Relaxed structures: I4/mcm TlInTe2(110) on P21/c HfO2(11-1)

1 cell of TlInTe2(110) on 1 of HfO2(11-1), with [1-11] along [101]; the film is strained by +4.9% and −4.8% in the plane and +0.1% along its normal. The learned potential PET-MAD placed the film on the substrate, for up to three pairs of terminations. DFT then relaxed up to 6 Å on each side of the interface, with the rest of the substrate held and the rest of the film rigid, and the same atoms of each slab alone.

The strained slab of I4/mcm TlInTe2(110) alone (8 In, 16 Te and 8 Tl atoms), relaxed in r2SCAN+rVV10:
32
Lattice="6.7011 0 0 3.2166 6.506 0 0 0 38.4" pbc="T T F"
Tl 8.532 6.186 7.563
Te 5.18 6.165 7.98
In 1.227 1.339 10.12
Te 5.135 1.796 10.13
Te 2.037 4.044 10.128
In 5.944 4.501 10.124
Te 5.19 6.172 12.28
Tl 8.539 6.166 13.133
Tl 3.583 2.914 13.183
Te 6.931 2.914 14.019
Te 3.781 0.778 16.179
In 1.016 1.253 16.18
In 6.145 4.577 16.178
Te 3.379 5.048 16.179
Te 6.929 2.915 18.339
Tl 3.581 2.913 19.175
Tl 8.541 6.167 19.225
Te 5.189 6.167 20.061
In 1.187 1.323 22.22
Te 5.121 1.795 22.221
Te 2.039 4.031 22.221
In 5.975 4.506 22.222
Te 5.187 6.168 24.381
Tl 8.539 6.166 25.217
Tl 3.583 2.914 25.267
Te 6.933 2.92 26.123
Te 3.779 0.79 28.272
In 0.985 1.248 28.277
In 6.185 4.592 28.282
Te 3.39 5.049 28.27
Te 6.923 2.912 30.421
Tl 3.572 2.937 30.837
